Relaxed structures from a DFT study of these cases:
- a 2-atom Ni cluster on α-cristobalite SiO2(101) with 4.9 single silanols per nm²
- a single Ni adatom on α-cristobalite SiO2(101) with 4.9 single silanols per nm²
- a 3-atom Ni cluster on α-cristobalite SiO2(101) with 4.9 single silanols per nm²
- a 4-atom Ni cluster on α-cristobalite SiO2(101) with 4.9 single silanols per nm²
- a 5-atom Ni cluster on α-cristobalite SiO2(101) with 4.9 single silanols per nm²
- a 6-atom Ni cluster on α-cristobalite SiO2(101) with 4.9 single silanols per nm²

They can include metastable forms and reference structures, such as a clean host or a free molecule. Learned potentials proposed many of the starting structures, and made any amorphous part.

A slab (H16Ni3O64Si32, net moment 2 μB), relaxed in r2SCAN+rVV10 with the first 40 atoms held:
115
Lattice="12.8567 0 0 -2.0524 12.6918 0 0 0 26.8" pbc="T T F"
H 7.08 2.814 2
H 3.353 5.987 2
H -0.375 9.16 2
H 8.755 12.333 2
H 1.73 0.184 2.474
H 10.859 3.357 2.474
H 7.132 6.53 2.474
H 3.405 9.703 2.474
O 5.86 1.102 3.332
O 2.133 4.275 3.332
O 11.262 7.448 3.332
O 7.535 10.621 3.332
Si 6.589 2.542 3.355
Si 2.862 5.715 3.355
Si -0.866 8.888 3.355
Si 8.264 12.061 3.355
Si 2.254 0.294 3.843
O 9.267 0.518 3.774
Si 11.383 3.467 3.843
O 5.539 3.691 3.774
Si 7.656 6.64 3.843
O 1.812 6.864 3.774
Si 3.929 9.813 3.843
O 10.941 10.037 3.774
O 0 2.816 3.898
O 9.129 5.989 3.898
O 5.402 9.162 3.898
O 1.675 12.335 3.898
Si 5.232 0.017 4.345
O 2.383 1.84 4.29
Si 1.505 3.19 4.345
O 11.512 5.013 4.29
Si 10.634 6.363 4.345
O 7.785 8.186 4.29
Si 6.907 9.536 4.345
O 4.058 11.359 4.29
O 7.806 2.578 4.414
O 4.078 5.75 4.414
O 0.351 8.923 4.414
O 9.48 12.096 4.414
Si 9.1 1.72 4.849
Si 5.373 4.894 4.842
O 10.412 2.664 4.868
O 6.682 5.841 4.866
Si 1.651 8.064 4.852
O 2.953 9.021 4.862
Si 10.779 11.238 4.863
O -0.773 12.192 4.863
O 5.237 0.658 5.833
O 1.5 3.846 5.809
O 10.732 6.965 5.844
O 6.958 10.173 5.822
O 8.843 1.161 6.343
O 5.133 4.314 6.331
O 1.477 7.479 6.345
O 10.601 10.694 6.378
O 9.439 5.186 7.237
O 5.602 8.402 7.198
Si 4.692 0.319 7.31
O 0.357 2.012 7.315
Si 0.973 3.509 7.286
Si 10.168 6.633 7.321
Si 6.355 9.832 7.273
O 1.897 11.578 7.258
O -0.131 4.575 7.746
O 9.083 7.78 7.679
O 5.308 10.986 7.683
O 10.94 0.675 7.828
Si 9.444 1.272 7.839
O 3.645 1.448 7.814
O 7.238 3.833 7.832
Si 5.766 4.47 7.808
Si 2.005 7.625 7.865
Si -1.747 10.809 7.916
O 3.497 7.024 8.045
O -0.247 10.236 8.067
O 2.27 3.635 8.247
Si 8.729 4.202 8.31
O 5.883 6.011 8.261
Si 5.039 7.386 8.333
O 2.113 9.177 8.308
O 5.91 0.365 8.367
Si 12.42 1.044 8.351
O 9.549 2.803 8.353
O 7.546 9.828 8.362
Si 1.296 10.564 8.38
O -1.684 12.341 8.434
O 11.311 6.649 8.468
O 8.502 0.404 8.829
Si 3.5 2.744 8.752
O 4.829 3.636 8.832
O 0.995 6.789 8.813
Si 8.84 8.945 8.772
O 10.117 9.933 8.846
Si 5.133 12.159 8.781
Si -0.38 5.608 8.997
H 11.343 3.649 9.676
O 12.239 1.792 9.782
O 8.684 4.921 9.771
O 5.218 8.075 9.8
O 1.467 11.258 9.846
O 11.36 4.574 9.992
H 0.122 2.282 10.221
H 9.579 4.906 10.16
H 6.109 8.027 10.172
O 8.461 8.266 10.204
H 2.356 11.219 10.22
O 4.755 11.52 10.228
O 3.103 2.296 10.304
H 8.688 7.333 10.295
Ni 1.269 5.695 10.37
H 5.135 10.662 10.442
H 3.2 1.372 10.561
Ni 1.729 3.577 11.058
Ni -0.219 4.511 11.515

A slab (H16Ni3O64Si32, net moment 2 μB), relaxed in r2SCAN+rVV10 with the first 40 atoms held:
115
Lattice="12.8567 0 0 -2.0524 12.6918 0 0 0 26.8" pbc="T T F"
H 7.08 2.814 2
H 3.353 5.987 2
H -0.375 9.16 2
H 8.755 12.333 2
H 1.73 0.184 2.474
H 10.859 3.357 2.474
H 7.132 6.53 2.474
H 3.405 9.703 2.474
O 5.86 1.102 3.332
O 2.133 4.275 3.332
O 11.262 7.448 3.332
O 7.535 10.621 3.332
Si 6.589 2.542 3.355
Si 2.862 5.715 3.355
Si -0.866 8.888 3.355
Si 8.264 12.061 3.355
Si 2.254 0.294 3.843
O 9.267 0.518 3.774
Si 11.383 3.467 3.843
O 5.539 3.691 3.774
Si 7.656 6.64 3.843
O 1.812 6.864 3.774
Si 3.929 9.813 3.843
O 10.941 10.037 3.774
O 0 2.816 3.898
O 9.129 5.989 3.898
O 5.402 9.162 3.898
O 1.675 12.335 3.898
Si 5.232 0.017 4.345
O 2.383 1.84 4.29
Si 1.505 3.19 4.345
O 11.512 5.013 4.29
Si 10.634 6.363 4.345
O 7.785 8.186 4.29
Si 6.907 9.536 4.345
O 4.058 11.359 4.29
O 7.806 2.578 4.414
O 4.078 5.75 4.414
O 0.351 8.923 4.414
O 9.48 12.096 4.414
Si 9.102 1.719 4.846
Si 5.38 4.891 4.847
O 10.409 2.672 4.865
O 6.679 5.851 4.865
Si 1.649 8.06 4.859
O 2.953 9.017 4.864
Si 10.774 11.238 4.853
O -0.775 12.189 4.866
O 5.293 0.66 5.822
O 1.529 3.794 5.846
O 10.664 7.021 5.817
O 6.918 10.206 5.812
O 8.88 1.139 6.332
O 5.21 4.293 6.339
O 1.47 7.465 6.355
O 10.541 10.68 6.352
O 1.649 11.832 7.243
Si 4.616 0.477 7.266
Si 0.908 3.595 7.321
O 9.248 5.359 7.253
Si 10.014 6.783 7.269
O 5.51 8.596 7.298
Si 6.28 10.02 7.279
O 0.077 2.206 7.357
O 3.653 1.742 7.555
O -0.065 4.847 7.642
O 8.991 7.981 7.617
O 5.266 11.216 7.629
Si 9.398 1.35 7.849
Si 5.736 4.549 7.848
Si 2.003 7.777 7.864
Si 11.053 10.864 7.877
O 10.854 0.669 8.015
O 2.096 9.383 8.022
O -0.332 10.224 8.024
O 7.195 3.914 8.096
O 5.876 6.129 8.137
O 3.469 7.124 8.056
O 9.592 2.919 8.196
Si 5.013 7.47 8.337
Si 1.187 10.686 8.283
O -1.676 12.423 8.295
O 5.73 0.41 8.429
Si 12.367 1.096 8.388
O 2.077 3.605 8.443
Si 8.744 4.281 8.36
O 11.194 6.817 8.379
O 7.475 10.026 8.365
Si 8.747 9.117 8.748
O 8.336 0.658 8.839
Si 3.449 2.804 8.754
Si -0.342 5.976 8.763
Si 5.043 12.305 8.827
O 4.677 3.852 8.853
O 0.938 7 8.858
O 10.047 10.07 8.865
O 8.945 4.919 9.844
O 1.34 11.341 9.799
O 12.498 1.777 9.86
O 5.296 7.989 9.882
H 1.43 12.301 9.916
O 3.337 1.929 10.124
H 6.222 8.169 10.132
H 9.833 4.859 10.217
O -0.686 5.33 10.212
O 8.311 8.414 10.155
O 4.965 11.654 10.287
H 8.786 7.628 10.443
H 4.266 11.001 10.539
H 12.357 1.223 10.631
H -0.069 4.69 10.582
Ni 1.681 7.762 10.669
H 3.695 2.296 10.936
Ni 3.71 8.522 10.982
Ni 2.082 9.965 11.036

A slab (H16Ni3O64Si32, net moment 2 μB), relaxed in r2SCAN+rVV10 with the first 40 atoms held:
115
Lattice="12.8567 0 0 -2.0524 12.6918 0 0 0 26.8" pbc="T T F"
H 7.08 2.814 2
H 3.353 5.987 2
H -0.375 9.16 2
H 8.755 12.333 2
H 1.73 0.184 2.474
H 10.859 3.357 2.474
H 7.132 6.53 2.474
H 3.405 9.703 2.474
O 5.86 1.102 3.332
O 2.133 4.275 3.332
O 11.262 7.448 3.332
O 7.535 10.621 3.332
Si 6.589 2.542 3.355
Si 2.862 5.715 3.355
Si -0.866 8.888 3.355
Si 8.264 12.061 3.355
Si 2.254 0.294 3.843
O 9.267 0.518 3.774
Si 11.383 3.467 3.843
O 5.539 3.691 3.774
Si 7.656 6.64 3.843
O 1.812 6.864 3.774
Si 3.929 9.813 3.843
O 10.941 10.037 3.774
O 0 2.816 3.898
O 9.129 5.989 3.898
O 5.402 9.162 3.898
O 1.675 12.335 3.898
Si 5.232 0.017 4.345
O 2.383 1.84 4.29
Si 1.505 3.19 4.345
O 11.512 5.013 4.29
Si 10.634 6.363 4.345
O 7.785 8.186 4.29
Si 6.907 9.536 4.345
O 4.058 11.359 4.29
O 7.806 2.578 4.414
O 4.078 5.75 4.414
O 0.351 8.923 4.414
O 9.48 12.096 4.414
Si 5.375 4.891 4.849
Si 1.655 8.068 4.846
Si 9.1 1.716 4.853
O 10.4 2.675 4.863
O 6.681 5.843 4.865
O 2.954 9.024 4.862
Si 10.78 11.242 4.853
O -0.774 12.193 4.86
O 5.276 0.675 5.815
O 1.48 3.832 5.824
O 6.961 10.183 5.818
O 10.656 6.957 5.851
O 8.87 1.128 6.341
O 5.157 4.322 6.344
O 1.498 7.497 6.351
O 10.602 10.678 6.357
O -0.135 2.187 7.148
Si 0.803 3.505 7.25
O 5.553 8.478 7.213
O 1.713 11.785 7.225
Si 4.617 0.484 7.273
Si 10.03 6.735 7.318
Si 6.305 9.912 7.257
O 9.227 5.329 7.351
O 5.257 11.082 7.601
O 3.723 1.741 7.663
O -0.084 4.795 7.692
O 9.048 7.967 7.662
Si 9.361 1.282 7.875
Si 5.669 4.511 7.861
Si 2.004 7.766 7.864
Si -1.768 10.93 7.883
O 7.124 3.835 8.046
O 10.813 0.622 8.068
O 3.463 7.136 8.143
O -0.296 10.312 8.13
O 5.837 6.073 8.247
O 2.111 9.343 8.191
O -1.663 12.502 8.24
Si 12.319 1.139 8.331
O 9.49 2.846 8.277
Si 1.251 10.704 8.335
O 5.778 0.374 8.391
O 1.907 3.247 8.36
Si 8.656 4.22 8.379
O 11.201 6.732 8.44
Si 5.027 7.464 8.364
O 7.46 9.941 8.387
Si -0.269 5.973 8.771
O 0.942 7.025 8.834
Si 8.799 9.125 8.77
O 10.055 10.136 8.844
Si 5.019 12.192 8.757
O 8.337 0.501 8.852
O 4.614 3.819 8.886
Si 3.323 2.7 8.97
O 12.388 1.851 9.782
O 5.265 8.144 9.826
O 1.487 11.357 9.818
O 8.848 4.883 9.861
H 3.301 0.549 10
H 0.36 2.238 10.13
O 3.336 1.512 10.171
H 6.166 8.096 10.173
O 8.444 8.457 10.213
H 2.392 11.298 10.161
O 4.66 11.457 10.165
Ni 3.372 4.605 10.288
O -0.376 5.373 10.316
H 5.036 10.584 10.323
H 11.768 4.736 10.456
H 9.014 7.755 10.536
H 8.477 4.399 10.604
Ni 2.432 2.862 11.293
Ni 1.337 4.774 11.272

A slab (H16Ni3O64Si32, net moment 2 μB), relaxed in r2SCAN+rVV10 with the first 40 atoms held:
115
Lattice="12.8567 0 0 -2.0524 12.6918 0 0 0 26.8" pbc="T T F"
H 7.08 2.814 2
H 3.353 5.987 2
H -0.375 9.16 2
H 8.755 12.333 2
H 1.73 0.184 2.474
H 10.859 3.357 2.474
H 7.132 6.53 2.474
H 3.405 9.703 2.474
O 5.86 1.102 3.332
O 2.133 4.275 3.332
O 11.262 7.448 3.332
O 7.535 10.621 3.332
Si 6.589 2.542 3.355
Si 2.862 5.715 3.355
Si -0.866 8.888 3.355
Si 8.264 12.061 3.355
Si 2.254 0.294 3.843
O 9.267 0.518 3.774
Si 11.383 3.467 3.843
O 5.539 3.691 3.774
Si 7.656 6.64 3.843
O 1.812 6.864 3.774
Si 3.929 9.813 3.843
O 10.941 10.037 3.774
O 0 2.816 3.898
O 9.129 5.989 3.898
O 5.402 9.162 3.898
O 1.675 12.335 3.898
Si 5.232 0.017 4.345
O 2.383 1.84 4.29
Si 1.505 3.19 4.345
O 11.512 5.013 4.29
Si 10.634 6.363 4.345
O 7.785 8.186 4.29
Si 6.907 9.536 4.345
O 4.058 11.359 4.29
O 7.806 2.578 4.414
O 4.078 5.75 4.414
O 0.351 8.923 4.414
O 9.48 12.096 4.414
Si 5.376 4.894 4.842
Si 1.653 8.064 4.847
Si 9.099 1.719 4.852
O 10.409 2.667 4.866
O 6.681 5.846 4.862
O 2.95 9.025 4.863
Si 10.781 11.236 4.857
O -0.776 12.196 4.863
O 5.215 0.67 5.822
O 1.558 3.808 5.833
O 10.663 6.966 5.845
O 6.95 10.195 5.814
O 8.848 1.166 6.35
O 5.155 4.311 6.323
O 1.484 7.464 6.337
O 10.625 10.653 6.358
O 5.505 8.52 7.204
Si 4.579 0.482 7.291
O 0.028 2.233 7.276
Si 0.899 3.603 7.285
O 9.237 5.33 7.328
Si 10.038 6.737 7.313
Si 6.283 9.936 7.254
O 1.725 11.76 7.305
O -0.097 4.846 7.566
O 9.037 7.959 7.647
O 5.255 11.131 7.592
O 3.594 1.69 7.674
Si 5.678 4.534 7.834
Si 9.356 1.325 7.876
Si 1.998 7.709 7.852
Si 11.077 10.891 7.9
O 10.832 0.689 7.996
O 7.13 3.844 8.001
O 3.465 7.097 8.107
O 5.872 6.103 8.176
O 2.102 9.291 8.156
O -0.305 10.291 8.185
O -1.691 12.472 8.217
Si 12.346 1.123 8.314
O 9.489 2.874 8.327
Si 5.019 7.462 8.337
O 5.781 0.458 8.368
O 2.011 3.579 8.448
Si 8.643 4.254 8.378
O 11.206 6.74 8.436
O 7.442 9.943 8.38
Si 1.252 10.639 8.361
Si 5.007 12.248 8.739
O 4.617 3.858 8.825
Si -0.284 5.93 8.751
O 0.949 6.973 8.839
Si 8.768 9.101 8.764
O 10.026 10.111 8.845
O 8.355 0.517 8.857
Si 3.389 2.802 8.859
O 12.453 1.766 9.836
O 8.772 4.969 9.836
O 5.246 8.122 9.808
H -0.358 2.73 9.942
O 1.57 11.174 9.893
O -0.412 5.088 10.14
H 6.151 8.091 10.148
H 2.507 11.314 10.126
O 4.582 11.515 10.133
O 8.399 8.409 10.19
O 3.365 2.22 10.341
H 8.887 7.619 10.441
H 5.012 10.684 10.361
H 8.611 4.434 10.616
H 2.632 1.626 10.685
H 0.114 5.365 10.893
Ni 0.693 0.818 11.15
Ni 0.341 12.032 11.163
Ni -0.524 12.683 13.014

A slab (H16Ni3O64Si32, net moment 2 μB), relaxed in r2SCAN+rVV10 with the first 40 atoms held:
115
Lattice="12.8567 0 0 -2.0524 12.6918 0 0 0 26.8" pbc="T T F"
H 7.08 2.814 2
H 3.353 5.987 2
H -0.375 9.16 2
H 8.755 12.333 2
H 1.73 0.184 2.474
H 10.859 3.357 2.474
H 7.132 6.53 2.474
H 3.405 9.703 2.474
O 5.86 1.102 3.332
O 2.133 4.275 3.332
O 11.262 7.448 3.332
O 7.535 10.621 3.332
Si 6.589 2.542 3.355
Si 2.862 5.715 3.355
Si -0.866 8.888 3.355
Si 8.264 12.061 3.355
Si 2.254 0.294 3.843
O 9.267 0.518 3.774
Si 11.383 3.467 3.843
O 5.539 3.691 3.774
Si 7.656 6.64 3.843
O 1.812 6.864 3.774
Si 3.929 9.813 3.843
O 10.941 10.037 3.774
O 0 2.816 3.898
O 9.129 5.989 3.898
O 5.402 9.162 3.898
O 1.675 12.335 3.898
Si 5.232 0.017 4.345
O 2.383 1.84 4.29
Si 1.505 3.19 4.345
O 11.512 5.013 4.29
Si 10.634 6.363 4.345
O 7.785 8.186 4.29
Si 6.907 9.536 4.345
O 4.058 11.359 4.29
O 7.806 2.578 4.414
O 4.078 5.75 4.414
O 0.351 8.923 4.414
O 9.48 12.096 4.414
Si 5.384 4.893 4.848
Si 9.104 1.719 4.852
O 10.409 2.671 4.866
O 6.679 5.855 4.865
Si 1.65 8.063 4.859
O 2.952 9.021 4.866
Si 10.779 11.237 4.854
O -0.774 12.194 4.865
O 5.231 0.664 5.829
O 1.479 3.857 5.808
O 10.667 7.051 5.795
O 6.923 10.156 5.833
O 8.889 1.143 6.344
O 5.242 4.303 6.347
O 1.494 7.49 6.374
O 10.587 10.664 6.351
O 9.362 5.324 7.246
Si 4.632 0.392 7.3
O 0.128 2.182 7.328
Si 0.878 3.612 7.282
Si 10.066 6.783 7.262
O 5.424 8.536 7.277
Si 6.265 9.925 7.284
O 1.809 11.661 7.274
O 8.989 7.935 7.618
O 5.284 11.155 7.627
O 3.598 1.564 7.729
O -0.13 4.797 7.69
Si 9.444 1.329 7.856
Si 5.787 4.542 7.857
Si 1.967 7.695 7.909
Si 11.082 10.855 7.884
O 10.909 0.674 7.998
O 7.264 3.962 8.106
O -0.296 10.236 8.084
O 9.609 2.886 8.242
O 5.846 6.112 8.213
O 3.423 7.044 8.229
O 2.157 3.65 8.274
O 11.274 6.891 8.321
O 2.079 9.25 8.299
O -1.638 12.412 8.284
O 5.819 0.449 8.392
Si 12.422 1.089 8.392
Si 8.823 4.292 8.383
Si 4.987 7.459 8.411
O 7.433 9.912 8.402
Si 1.234 10.628 8.391
Si 3.451 2.818 8.731
O 8.416 0.565 8.848
O 4.756 3.747 8.822
Si 8.765 9.064 8.759
O 10.036 10.063 8.832
Si 5.079 12.281 8.774
Si -0.408 5.904 8.863
O 0.964 6.867 8.906
O 9.065 4.949 9.845
O -0.244 1.62 9.909
O 5.229 8.084 9.889
O 1.38 11.311 9.86
H -0.32 2.557 10.136
H 9.998 4.983 10.14
Ni 2.116 5.623 10.098
O 11.929 5.271 10.232
H 6.136 8.045 10.224
O 8.418 8.367 10.188
O 4.714 11.602 10.205
O 3.195 2.253 10.279
H 2.263 11.307 10.25
H 2.836 1.357 10.357
H 8.891 7.564 10.429
H 5.226 10.845 10.503
Ni 0.444 4.788 11.348
Ni 2.291 3.599 11.359
H 1.614 4.554 12.416

A slab (H16Ni3O64Si32, net moment 2 μB), relaxed in r2SCAN+rVV10 with the first 40 atoms held:
115
Lattice="12.8567 0 0 -2.0524 12.6918 0 0 0 26.8" pbc="T T F"
H 7.08 2.814 2
H 3.353 5.987 2
H -0.375 9.16 2
H 8.755 12.333 2
H 1.73 0.184 2.474
H 10.859 3.357 2.474
H 7.132 6.53 2.474
H 3.405 9.703 2.474
O 5.86 1.102 3.332
O 2.133 4.275 3.332
O 11.262 7.448 3.332
O 7.535 10.621 3.332
Si 6.589 2.542 3.355
Si 2.862 5.715 3.355
Si -0.866 8.888 3.355
Si 8.264 12.061 3.355
Si 2.254 0.294 3.843
O 9.267 0.518 3.774
Si 11.383 3.467 3.843
O 5.539 3.691 3.774
Si 7.656 6.64 3.843
O 1.812 6.864 3.774
Si 3.929 9.813 3.843
O 10.941 10.037 3.774
O 0 2.816 3.898
O 9.129 5.989 3.898
O 5.402 9.162 3.898
O 1.675 12.335 3.898
Si 5.232 0.017 4.345
O 2.383 1.84 4.29
Si 1.505 3.19 4.345
O 11.512 5.013 4.29
Si 10.634 6.363 4.345
O 7.785 8.186 4.29
Si 6.907 9.536 4.345
O 4.058 11.359 4.29
O 7.806 2.578 4.414
O 4.078 5.75 4.414
O 0.351 8.923 4.414
O 9.48 12.096 4.414
Si 9.101 1.718 4.85
Si 5.383 4.897 4.838
Si 1.65 8.06 4.848
O 10.407 2.668 4.864
O 6.679 5.855 4.86
O 2.947 9.024 4.863
Si 10.78 11.238 4.859
O -0.772 12.191 4.862
O 5.185 0.639 5.844
O 1.559 3.824 5.827
O 10.661 7.016 5.819
O 6.939 10.194 5.814
O 8.848 1.146 6.337
O 5.235 4.305 6.33
O 1.474 7.424 6.322
O 10.614 10.668 6.362
O 0.123 2.155 7.232
O 5.424 8.588 7.214
Si 4.614 0.471 7.342
Si 0.882 3.574 7.268
O 9.27 5.34 7.257
Si 10.027 6.769 7.278
Si 6.261 9.97 7.254
O 1.771 11.754 7.447
O -0.14 4.784 7.581
O 8.998 7.962 7.63
O 5.273 11.197 7.591
O 3.632 1.691 7.747
Si 9.425 1.331 7.838
Si 5.765 4.602 7.828
Si 1.971 7.637 7.847
O 10.889 0.682 7.922
Si 11.074 10.888 7.905
O 7.202 3.942 8.12
O 5.903 6.177 8.124
O 3.452 7.048 8.098
O 2.082 9.223 8.133
O -0.313 10.245 8.145
O 9.569 2.893 8.217
Si 4.986 7.491 8.327
O -1.659 12.448 8.271
O 5.838 0.523 8.393
Si 12.389 1.123 8.351
O 2.036 3.633 8.413
Si 8.76 4.277 8.376
O 11.206 6.797 8.386
O 7.417 9.944 8.382
Si 1.238 10.562 8.392
Si -0.355 5.894 8.743
Si 3.423 2.915 8.78
O 4.676 3.923 8.807
O 0.933 6.876 8.825
Si 8.747 9.102 8.755
O 10.016 10.095 8.836
Si 5.069 12.306 8.753
O 8.424 0.561 8.857
O 12.404 1.867 9.781
O 5.203 8.109 9.815
O 8.981 4.908 9.856
O 1.5 10.942 9.982
O -0.702 5.152 10.148
H 6.111 8.084 10.148
H 9.888 4.884 10.19
O 8.368 8.423 10.185
H 2.417 11.133 10.241
O 4.657 11.586 10.157
H -0.404 4.239 10.254
O 3.336 2.46 10.368
H 5.155 10.811 10.433
H 0.223 1.5 10.464
H 8.891 7.676 10.49
H 4.143 2.578 10.884
Ni 0.14 11.794 11.1
Ni 2.055 1.31 11.217
Ni -1.497 12.669 12.187

A slab (H16Ni3O64Si32, net moment 2 μB), relaxed in r2SCAN+rVV10 with the first 40 atoms held:
115
Lattice="12.8567 0 0 -2.0524 12.6918 0 0 0 26.8" pbc="T T F"
H 7.08 2.814 2
H 3.353 5.987 2
H -0.375 9.16 2
H 8.755 12.333 2
H 1.73 0.184 2.474
H 10.859 3.357 2.474
H 7.132 6.53 2.474
H 3.405 9.703 2.474
O 5.86 1.102 3.332
O 2.133 4.275 3.332
O 11.262 7.448 3.332
O 7.535 10.621 3.332
Si 6.589 2.542 3.355
Si 2.862 5.715 3.355
Si -0.866 8.888 3.355
Si 8.264 12.061 3.355
Si 2.254 0.294 3.843
O 9.267 0.518 3.774
Si 11.383 3.467 3.843
O 5.539 3.691 3.774
Si 7.656 6.64 3.843
O 1.812 6.864 3.774
Si 3.929 9.813 3.843
O 10.941 10.037 3.774
O 0 2.816 3.898
O 9.129 5.989 3.898
O 5.402 9.162 3.898
O 1.675 12.335 3.898
Si 5.232 0.017 4.345
O 2.383 1.84 4.29
Si 1.505 3.19 4.345
O 11.512 5.013 4.29
Si 10.634 6.363 4.345
O 7.785 8.186 4.29
Si 6.907 9.536 4.345
O 4.058 11.359 4.29
O 7.806 2.578 4.414
O 4.078 5.75 4.414
O 0.351 8.923 4.414
O 9.48 12.096 4.414
Si 5.375 4.893 4.845
Si 1.652 8.065 4.843
Si 9.098 1.718 4.852
O 10.405 2.669 4.866
O 6.682 5.844 4.866
O 2.951 9.024 4.864
Si 10.775 11.226 4.889
O -0.774 12.184 4.853
O 5.263 0.706 5.804
O 1.571 3.854 5.812
O 10.659 6.956 5.848
O 6.924 10.184 5.82
O 5.149 4.321 6.335
O 1.488 7.458 6.333
O 8.847 1.169 6.355
O 10.59 10.669 6.396
O -0.141 2.438 7.205
Si 0.856 3.712 7.239
O 5.456 8.515 7.218
Si 4.619 0.524 7.264
O 9.233 5.295 7.322
Si 9.998 6.723 7.294
Si 6.241 9.93 7.25
O 1.802 11.795 7.281
O -0.048 5.018 7.523
O 3.599 1.719 7.601
O 8.935 7.906 7.585
O 5.22 11.133 7.588
Si 1.992 7.748 7.84
O -1.587 12.67 7.809
Si 9.361 1.313 7.882
Si 5.644 4.535 7.857
Si -1.724 11.013 7.938
O 10.844 0.696 7.999
O 7.095 3.848 8.046
O -0.24 10.304 7.98
O 3.425 7.073 8.145
O 2.183 9.328 8.083
Si 12.36 1.204 8.182
O 5.835 6.101 8.216
Si 1.291 10.652 8.286
O 5.807 0.528 8.361
O 9.455 2.859 8.358
O 1.955 3.574 8.412
Si 8.622 4.244 8.388
O 11.139 6.786 8.447
Si 4.977 7.461 8.359
O 7.402 9.927 8.381
Si -0.307 6.046 8.737
Si 8.706 9.035 8.717
Si 4.997 12.262 8.728
Si 3.336 2.796 8.793
O 4.563 3.854 8.841
O 10.019 9.998 8.79
O 8.376 0.481 8.864
O 0.889 7.129 8.853
O 12.513 1.828 9.727
H -0.246 2.787 9.838
O 8.765 4.987 9.835
O 5.209 8.137 9.824
O 1.581 11.13 9.852
O -0.392 5.157 10.104
O 8.354 8.326 10.144
H 2.514 11.29 10.099
O 4.537 11.527 10.117
O 3.229 2.121 10.248
H 6.119 8.112 10.152
Ni 10.794 11.081 10.192
H 8.781 7.481 10.325
H 4.936 10.672 10.316
H 2.595 1.378 10.4
H 8.585 4.465 10.62
Ni -0.018 11.772 10.816
H 0.046 5.497 10.886
Ni 0.379 0.445 10.955

A slab (H16Ni3O64Si32, net moment 2 μB), relaxed in r2SCAN+rVV10 with the first 40 atoms held:
115
Lattice="12.8567 0 0 -2.0524 12.6918 0 0 0 26.8" pbc="T T F"
H 7.08 2.814 2
H 3.353 5.987 2
H -0.375 9.16 2
H 8.755 12.333 2
H 1.73 0.184 2.474
H 10.859 3.357 2.474
H 7.132 6.53 2.474
H 3.405 9.703 2.474
O 5.86 1.102 3.332
O 2.133 4.275 3.332
O 11.262 7.448 3.332
O 7.535 10.621 3.332
Si 6.589 2.542 3.355
Si 2.862 5.715 3.355
Si -0.866 8.888 3.355
Si 8.264 12.061 3.355
Si 2.254 0.294 3.843
O 9.267 0.518 3.774
Si 11.383 3.467 3.843
O 5.539 3.691 3.774
Si 7.656 6.64 3.843
O 1.812 6.864 3.774
Si 3.929 9.813 3.843
O 10.941 10.037 3.774
O 0 2.816 3.898
O 9.129 5.989 3.898
O 5.402 9.162 3.898
O 1.675 12.335 3.898
Si 5.232 0.017 4.345
O 2.383 1.84 4.29
Si 1.505 3.19 4.345
O 11.512 5.013 4.29
Si 10.634 6.363 4.345
O 7.785 8.186 4.29
Si 6.907 9.536 4.345
O 4.058 11.359 4.29
O 7.806 2.578 4.414
O 4.078 5.75 4.414
O 0.351 8.923 4.414
O 9.48 12.096 4.414
Si 9.106 1.719 4.85
Si 5.375 4.889 4.843
O 10.406 2.677 4.864
O 6.68 5.841 4.863
Si 1.649 8.063 4.852
O 2.951 9.02 4.861
Si 10.781 11.238 4.852
O -0.775 12.197 4.861
O 5.241 0.655 5.831
O 1.534 3.839 5.822
O 10.64 7.029 5.814
O 6.944 10.178 5.823
O 5.184 4.255 6.32
O 1.449 7.472 6.341
O 10.607 10.666 6.35
O 8.921 1.149 6.35
Si 4.625 0.461 7.308
O 0.085 2.209 7.266
Si 0.872 3.62 7.271
O 9.245 5.419 7.311
Si 10.014 6.85 7.284
O 5.391 8.669 7.3
Si 6.286 10.011 7.283
O 1.78 11.747 7.347
O -0.132 4.835 7.608
O 8.994 8.043 7.634
O 5.336 11.282 7.58
O 3.651 1.711 7.651
Si 5.738 4.599 7.799
Si 9.443 1.373 7.866
O 5.885 6.189 7.95
Si 1.979 7.687 7.859
Si -1.743 10.89 7.874
O 7.182 3.911 8.027
O 3.445 7.04 8.045
O 10.905 0.738 8.084
O -0.279 10.256 8.098
O 9.592 2.953 8.195
O 2.11 9.259 8.197
O -1.601 12.464 8.22
Si 8.715 4.29 8.322
Si 4.979 7.484 8.321
O 5.806 0.515 8.413
Si 12.445 1.124 8.366
O 2.043 3.64 8.393
O 11.211 6.869 8.365
O 7.444 9.992 8.408
Si 1.262 10.62 8.403
Si -0.359 5.973 8.744
Si 3.388 2.842 8.771
O 4.657 3.9 8.837
O 0.945 6.921 8.847
Si 8.783 9.163 8.803
O 10.052 10.163 8.844
Si 5.08 12.352 8.765
O 8.396 0.667 8.872
O -0.234 1.77 9.849
O 5.279 8.022 9.816
O 8.869 4.862 9.875
O 1.426 11.173 9.917
H 9.772 5.051 10.183
O -0.785 5.267 10.151
O 4.738 11.615 10.172
H 0.582 1.564 10.317
O 3.133 2.251 10.256
O 8.658 8.504 10.268
H 2.324 11.228 10.264
H -0.321 4.468 10.417
H 5.273 10.861 10.437
H 5.406 7.303 10.493
H 7.868 7.987 10.484
Ni 5.178 4.783 10.556
H 3.892 2.009 10.796
Ni 7.318 5.407 10.962
Ni 5.774 5.964 12.334
